Relaxed crystal structures

CaPdO2 (P4/mmm), relaxed in r2SCAN:
{"group": "P4/mmm", "cell": {"a": 4.006, "c": 3.16}, "sites": [["Pd", "1a", 0, 0, 0], ["Ca", "1d", 0.5, 0.5, 0.5], ["O", "2f", 0, 0.5, 0]]}

Cu3Nb7O19 (P63/m), relaxed in r2SCAN:
{"group": "P6_3/m", "cell": {"a": 6.233, "c": 20.221}, "sites": [["Cu", "6g", 0.5, 0, 0], ["Nb", "2b", 0, 0, 0], ["Nb", "12i", 0.6932, 0.6639, 0.1567], ["O", "12i", 0.7497, 0.7221, 0.0561], ["O", "12i", 0.0869, 0.6654, 0.1547], ["O", "6h", 0.716, 0.6373, 0.25], ["O", "4e", 0, 0, 0.1619], ["O", "4f", "2/3", "1/3", 0.1365]]}

Ca2Ru3O8 (R3m), relaxed in r2SCAN:
{"group": "R3m", "cell": {"a": 5.966, "c": 15.916}, "sites": [["Ru", "9b", 0.4927, 0.5073, 0], ["Ca", "3a", 0, 0, 0.1471], ["Ca", "3a", 0, 0, 0.8454], ["O", "9b", 0.8195, 0.1805, 0.0658], ["O", "9b", 0.1807, 0.8193, 0.9259], ["O", "3a", 0, 0, 0.4098], ["O", "3a", 0, 0, 0.6058]]}

Ca2Ru3O8 (R-3m), relaxed in r2SCAN:
{"group": "R-3m", "cell": {"a": 5.968, "c": 31.874}, "sites": [["Ru", "18h", 0.5073, 0.4927, 0.2516], ["Ca", "6c", 0, 0, 0.3258], ["Ca", "6c", 0, 0, 0.1749], ["O", "18h", 0.1803, 0.8197, 0.2846], ["O", "18h", 0.8191, 0.1809, 0.2146], ["O", "6c", 0, 0, 0.044], ["O", "6c", 0, 0, 0.4457]]}

Ca2Os3O8 (Cm), relaxed in r2SCANh:
{"group": "Cm", "cell": {"a": 9.436, "b": 6.401, "c": 6.062, "beta": 118.45}, "sites": [["Ca", "2a", 0, 0, 0], ["Ca", "2a", 0.3171, 0, 0.8957], ["Os", "2a", 0.6288, 0, 0.4654], ["Os", "4b", 0.4115, 0.2457, 0.4651], ["O", "2a", 0.0484, 0, 0.6563], ["O", "2a", 0.2712, 0, 0.271], ["O", "2a", 0.5331, 0, 0.697], ["O", "2a", 0.7677, 0, 0.2906], ["O", "4b", 0.3021, 0.2872, 0.6671], ["O", "4b", 0.4903, 0.2246, 0.2202]]}

CaPdO2 (I41/amd), relaxed in r2SCANh:
{"group": "I4_1/amd", "origin": 2, "cell": {"a": 5.882, "c": 11.061}, "sites": [["Ca", "8e", 0, 0.25, 0.2334], ["Pd", "8c", 0, 0, 0], ["O", "16g", 0.2564, 0.5064, 0.875]]}

Ca5Pd7O12 (Pmma), relaxed in r2SCANh:
{"group": "Pmma", "cell": {"a": 11.407, "b": 5.731, "c": 8.714}, "sites": [["Ca", "2e", 0.25, 0, 0.0005], ["Ca", "2e", 0.25, 0, 0.6428], ["Ca", "2f", 0.25, 0.5, 0.6626], ["Ca", "4j", 0.0167, 0.5, 0.3196], ["Pd", "4i", -0.001, 0, 0.1652], ["Pd", "2c", 0, 0, 0.5], ["Pd", "4j", 0.1248, 0.5, -0.0092], ["Pd", "4k", 0.25, 0.2466, 0.3264], ["O", "8l", 0.1261, 0.2487, 0.158], ["O", "8l", 0.1261, 0.2545, 0.497], ["O", "8l", 0.127, 0.2517, 0.8222]]}

CaPd3O4 (Cmmm), relaxed in r2SCANh:
{"group": "Cmmm", "cell": {"a": 6, "b": 10.768, "c": 2.999}, "sites": [["Pd", "2a", 0, 0, 0], ["Ca", "2c", 0.5, 0, 0.5], ["Pd", "4f", 0.25, 0.25, 0.5], ["O", "8p", 0.2577, 0.122, 0]]}

Ca2Pd3O5 (Cmmm), relaxed in r2SCAN:
{"group": "Cmmm", "cell": {"a": 11.505, "b": 29.098, "c": 5.716}, "sites": [["Ca", "2b", 0.5, 0, 0], ["Ca", "2c", 0.5, 0, 0.5], ["Ca", "4h", 0.2377, 0, 0.5], ["Ca", "4i", 0, 0.0979, 0], ["Ca", "4i", 0, 0.3965, 0], ["Ca", "4i", 0, 0.206, 0], ["Ca", "4j", 0, 0.1989, 0.5], ["Ca", "8q", 0.2654, 0.1962, 0.5], ["Pd", "8p", 0.2509, 0.0503, 0], ["Pd", "8p", 0.2485, 0.1497, 0], ["Pd", "4e", 0.25, 0.25, 0], ["Pd", "8q", 0.1256, 0.101, 0.5], ["Pd", "8q", 0.3749, 0.0986, 0.5], ["Pd", "4k", 0, 0, 0.2493], ["Pd", "8n", 0, 0.3006, 0.2475], ["O", "16r", 0.1246, 0.0506, 0.25], ["O", "16r", 0.3781, 0.0483, 0.2506], ["O", "16r", 0.1224, 0.1522, 0.2511], ["O", "16r", 0.3759, 0.1489, 0.2487], ["O", "16r", 0.1242, 0.2495, 0.2555]]}

Ca2Pd3O5 (Cccm), relaxed in r2SCAN:
{"group": "Cccm", "cell": {"a": 41.173, "b": 8.235, "c": 5.646}, "sites": [["Ca", "4c", 0, 0, 0], ["Ca", "8l", 0.1995, 0.9927, 0], ["Ca", "8l", 0.052, 0.2606, 0], ["Ca", "8l", 0.1474, 0.7377, 0], ["Ca", "4e", 0.25, 0.25, 0], ["Pd", "8g", 0.4002, 0, 0.25], ["Pd", "8l", 0.0747, 0.8772, 0], ["Pd", "8l", 0.0245, 0.6262, 0], ["Pd", "8l", 0.1753, 0.374, 0], ["Pd", "8l", 0.1252, 0.1229, 0], ["Pd", "8l", 0.2246, 0.6235, 0], ["O", "8g", 0.0485, 0, 0.25], ["O", "8h", 0, 0.2425, 0.25], ["O", "8g", 0.4501, 0, 0.25], ["O", "8g", 0.3501, 0, 0.25], ["O", "16m", 0.0999, 0.2498, 0.2498], ["O", "8g", 0.1515, 0, 0.25], ["O", "8g", 0.2488, 0, 0.25], ["O", "16m", 0.2, 0.243, 0.2504]]}

Ca2Pd3O5 (P42/nmc), relaxed in r2SCAN:
{"group": "P4_2/nmc", "origin": 2, "cell": {"a": 5.939, "c": 27.483}, "sites": [["Ca", "4d", 0.25, 0.25, 0.2081], ["Ca", "4c", 0.75, 0.25, 0.8079], ["Ca", "4d", 0.25, 0.25, 0.5954], ["Ca", "4c", 0.75, 0.25, 0.3969], ["Pd", "8g", 0.25, -0.0021, -0.0001], ["Pd", "8g", 0.25, -0.0018, 0.8005], ["Pd", "8g", 0.25, 0.0044, 0.4009], ["O", "16h", -0.0009, 0.0083, 0.0509], ["O", "16h", 0.0059, 0.008, 0.1493], ["O", "8f", 0.0065, 0.9935, 0.25]]}
